Relaxed structures: I4/mcm Ir3Si(001) on P2/c YTaO4(001)

1 cell of Ir3Si(001) on 1 of YTaO4(001), with [010] along [100]; the film is strained by +3.9% and −2.3% in the plane and −0.5% along its normal. The learned potential PET-MAD placed the film on the substrate, for up to three pairs of terminations. DFT then relaxed up to 6 Å on each side of the interface, with the rest of the substrate held and the rest of the film rigid, and the same atoms of each slab alone.

The interface (18 Ir, 28 O, 6 Si, 7 Ta and 7 Y atoms), relaxed in r2SCAN+rVV10:
66
Lattice="5.1082 0 0 0 5.4317 0 0 0 43.2" pbc="T T F"
O 0.202 2.719 6.979
O 3.307 0.319 7.15
Ta 4.409 1.507 8.026
Y 1.83 4.14 8.068
O 0.621 0.375 8.777
O 3.093 2.471 9.118
O 0.446 2.992 9.588
O 3.041 5.033 9.843
Y 1.645 1.291 10.669
Ta 4.214 3.819 10.68
O 0.248 5.043 11.486
O 2.868 3.033 11.894
O 0.135 2.419 12.105
O 2.726 0.444 12.521
Ta 3.907 1.658 13.314
Y 1.353 4.16 13.314
O 5.089 0.444 14.107
O 2.576 2.378 14.589
O 4.938 3.053 14.668
O 2.425 4.988 15.15
Y 1.053 1.271 15.943
Ta 3.607 3.774 15.943
O 4.788 4.988 16.736
O 2.275 3.053 17.218
O 4.637 2.378 17.297
O 2.124 0.444 17.779
Ta 3.306 1.658 18.572
Y 0.752 4.16 18.572
O 4.488 0.444 19.365
O 1.976 2.392 19.829
O 4.343 3.048 19.953
O 1.838 5 20.388
Y 0.473 1.275 21.219
Ta 3.01 3.799 21.196
O 4.212 5.009 21.968
O 1.67 3.008 22.408
O 4.018 2.423 22.635
O 1.624 0.346 23.013
Y 0.187 4.174 23.754
Ta 2.669 1.703 23.86
O 0.852 2.131 24.629
O 3.797 0.333 24.653
Si 1.057 2.527 26.233
Ir 3.356 2.952 26.316
Si 3.773 5.274 26.3
Ir 1.082 4.838 26.546
Ir 0.052 1.477 28.013
Ir 2.646 0.793 28.179
Ir 1.913 3.38 28.597
Ir 4.462 4.177 28.558
Si 0.89 2.217 30.34
Ir 1.073 5.223 30.339
Si 3.481 5.342 30.334
Ir 3.615 2.39 30.352
Ir 4.583 0.747 32.321
Ir 2.028 1.429 32.321
Ir 0.121 3.463 32.327
Ir 2.674 4.151 32.324
Si 1.073 2.436 34.262
Ir 3.625 2.441 34.275
Ir 1.075 5.165 34.275
Si 3.634 5.163 34.263
Ir 2.7 0.711 36.182
Ir 0.144 1.455 36.181
Ir 1.995 3.428 36.177
Ir 4.549 4.171 36.181

The strained slab of I4/mcm Ir3Si(001) alone (18 Ir and 6 Si atoms), relaxed in r2SCAN+rVV10:
24
Lattice="5.1082 0 0 0 5.4317 0 0 0 23.04" pbc="T T F"
Si 1.323 2.23 6.651
Ir 3.89 2.565 6.66
Si 3.574 4.945 6.651
Ir 1.008 5.282 6.66
Ir 2.782 0.82 8.545
Ir 2.116 3.536 8.543
Ir 0.222 1.509 8.706
Ir 4.676 4.224 8.704
Ir 3.701 2.507 10.587
Si 1.213 2.612 10.597
Ir 1.198 5.219 10.585
Si 3.684 5.324 10.595
Ir 4.681 0.811 12.564
Ir 2.126 1.493 12.563
Ir 0.218 3.527 12.57
Ir 2.772 4.215 12.567
Si 1.171 2.5 14.505
Ir 3.723 2.505 14.517
Ir 1.173 5.229 14.518
Si 3.731 5.227 14.506
Ir 2.797 0.775 16.425
Ir 0.241 1.519 16.423
Ir 2.092 3.492 16.42
Ir 4.646 4.235 16.424

The interface (18 Ir, 28 O, 6 Si, 7 Ta and 7 Y atoms), relaxed in r2SCAN+rVV10:
66
Lattice="5.1082 0 0 0 5.4317 0 0 0 43.2" pbc="T T F"
O 0.202 2.719 6.803
O 3.307 0.319 6.974
Ta 4.409 1.507 7.851
Y 1.83 4.14 7.893
O 0.621 0.375 8.602
O 3.093 2.471 8.943
O 0.446 2.992 9.413
O 3.041 5.033 9.668
Y 1.645 1.291 10.493
Ta 4.214 3.819 10.505
O 0.248 5.043 11.311
O 2.868 3.033 11.719
O 0.135 2.419 11.929
O 2.726 0.444 12.346
Ta 3.907 1.658 13.139
Y 1.353 4.16 13.139
O 5.089 0.444 13.931
O 2.576 2.378 14.413
O 4.938 3.053 14.493
O 2.425 4.988 14.975
Y 1.053 1.271 15.768
Ta 3.607 3.774 15.768
O 4.788 4.988 16.56
O 2.275 3.053 17.043
O 4.637 2.378 17.122
O 2.124 0.444 17.604
Ta 3.306 1.658 18.397
Y 0.752 4.16 18.397
O 4.488 0.444 19.19
O 1.967 2.41 19.619
O 4.346 3.034 19.802
O 1.833 5.025 20.254
Y 0.443 1.291 21.042
Ta 2.994 3.791 21.026
O 4.148 5.022 21.85
O 1.654 2.974 22.15
O 4.102 2.437 22.548
O 1.431 0.505 23.001
Ta 2.733 1.646 23.704
Y 0.205 4.179 23.67
O 3.914 0.341 24.436
O 2.18 3.293 24.539
Ir 2.008 2.245 26.31
Ir 4.016 0.394 26.508
Ir 4.618 3.062 26.502
Ir 1.441 5.014 26.6
Ir 0.585 1.348 28.408
Si 3.082 1.615 28.365
Si 0.52 3.964 28.449
Ir 3.181 4.171 28.457
Ir 2.248 0.422 30.371
Ir 4.114 2.403 30.393
Ir 1.561 3.108 30.391
Ir 4.803 5.133 30.401
Ir 0.62 1.415 32.371
Si 3.168 1.419 32.365
Si 0.617 4.126 32.361
Ir 3.169 4.126 32.361
Ir 4.128 0.395 34.324
Ir 2.209 2.43 34.335
Ir 4.764 3.113 34.329
Ir 1.578 5.145 34.326
Ir 0.612 1.404 36.29
Si 3.168 1.405 36.327
Si 0.62 4.131 36.326
Ir 3.173 4.132 36.292

The strained slab of I4/mcm Ir3Si(001) alone (18 Ir and 6 Si atoms), relaxed in r2SCAN+rVV10:
24
Lattice="5.1082 0 0 0 5.4317 0 0 0 23.04" pbc="T T F"
Ir 4.045 0.392 6.611
Ir 2.222 2.331 6.623
Ir 4.773 3.107 6.61
Ir 1.488 5.047 6.624
Si 3.139 1.345 8.535
Ir 0.578 1.372 8.527
Si 0.571 4.059 8.535
Ir 3.134 4.088 8.528
Ir 2.198 0.36 10.492
Ir 4.066 2.374 10.487
Ir 1.514 3.074 10.489
Ir 4.755 5.092 10.488
Ir 0.581 1.37 12.471
Si 3.129 1.374 12.465
Si 0.578 4.081 12.461
Ir 3.13 4.081 12.462
Ir 4.089 0.35 14.425
Ir 2.17 2.385 14.436
Ir 4.725 3.068 14.43
Ir 1.539 5.1 14.426
Ir 0.573 1.359 16.391
Si 3.129 1.36 16.428
Si 0.581 4.086 16.426
Ir 3.134 4.087 16.392
